Monoclinic Ca4Cd2AsPSb2 from first principles

This crystal was built from Ca2CdAsSb (Cmc21; itself a constructed crystal) by replacing 50% of the As by P in an ordered pattern.

Method
The geometry is from r2SCAN (VASP, 450 eV cutoff) under symmetry constraints. Single-point runs followed with the hybrid HSE06 (VASP). Values from PBEsol (VASP) follow a separate relaxation.

Computing times, on virtual CPUs of a shared Intel Xeon server
Method | k-points | One run
r2SCAN (VASP) | 6×6×4 | 3.3 min on 8 CPUs
PBEsol (VASP) | 6×6×4 | 2.7 min on 4 CPUs
TPSS (VASP) | 6×6×4 | 3.5 min on 12 CPUs
SCAN+rVV10 (VASP) | 6×6×4 | 3.8 min on 16 CPUs
HSE06 (VASP) | 4×4×2 | 14 min on 16 CPUs
One run is the wall time to compute the 10-atom cell from scratch, at fixed geometry with those k-points, plus any analysis of its bands, orbitals and charges, which differs between methods.

Spin-orbit coupling is left out of the properties listed below, though the crystal holds Sb. The formation energy's elemental references include orthorhombic P. Optical values are for the mean permittivity over polarisations, from direct transitions, broadened by 0.1 eV or more, and lack excitons, local fields and phonons. They have a k-mesh of their own (8×8×6), which can leave them a few per cent off. For HSE06 they come from the transitions of r2SCAN, all moved by the difference between the direct gaps, which can jump by a few tenths of an eV where that gap changes its k-point or its bands. The onset of absorption is not the band gap. In tests on known crystals, it was typically 23% too low in PBEsol and 8% too low in r2SCAN, but 9% too high with the hybrid HSE06. In tests on transparent crystals, the index at 589 nm was typically 11% too high in PBEsol and 6% too high in r2SCAN, and 3 or 4% off with the hybrid HSE06.

Structure
The crystal is monoclinic (Cm). Its primitive cell in POSCAR format:
Ca4Cd2AsPSb2
1.0
2.2024 -8.2228 0.0104
2.2024 8.2228 -0.0104
0 -0.0097 7.6148
Ca P As Cd Sb
4 1 1 2 2
Direct
0.9596 0.0404 0.4997
0.0379 0.9621 0.001
0.7868 0.2132 0.891
0.2155 0.7845 0.3809
0.8232 0.1768 0.266
0.1798 0.8202 0.7676
0.5969 0.4031 0.671
0.4013 0.5987 0.1731
0.572 0.428 0.2927
0.427 0.573 0.7932

Properties
Band gap (eV): r2SCAN gives 1.11, HSE06 gives 1.37, PBEsol gives 0.74
Formation energy (eV/atom): r2SCAN gives −1.024, PBEsol gives −0.872
Volume per atom (Å³): r2SCAN gives 27.58, PBEsol gives 26.51
Onset of strong absorption (10 per μm), in eV: r2SCAN gives 1.99, HSE06 gives 2.15, PBEsol gives 1.60
Reflectance at 589 nm (%): r2SCAN gives 35.7, HSE06 gives 34.3, PBEsol gives 43.9
Refractive index at 589 nm: r2SCAN gives 3.90, HSE06 gives 3.78, PBEsol gives 4.61

In r2SCAN the gap is direct; the valence edge is mainly Sb p.

Stability
At 0 K, the machine-learned potential PET-OMAD-S finds it unstable, with imaginary vibration in a supercell of 80 atoms (down to 27i cm⁻¹).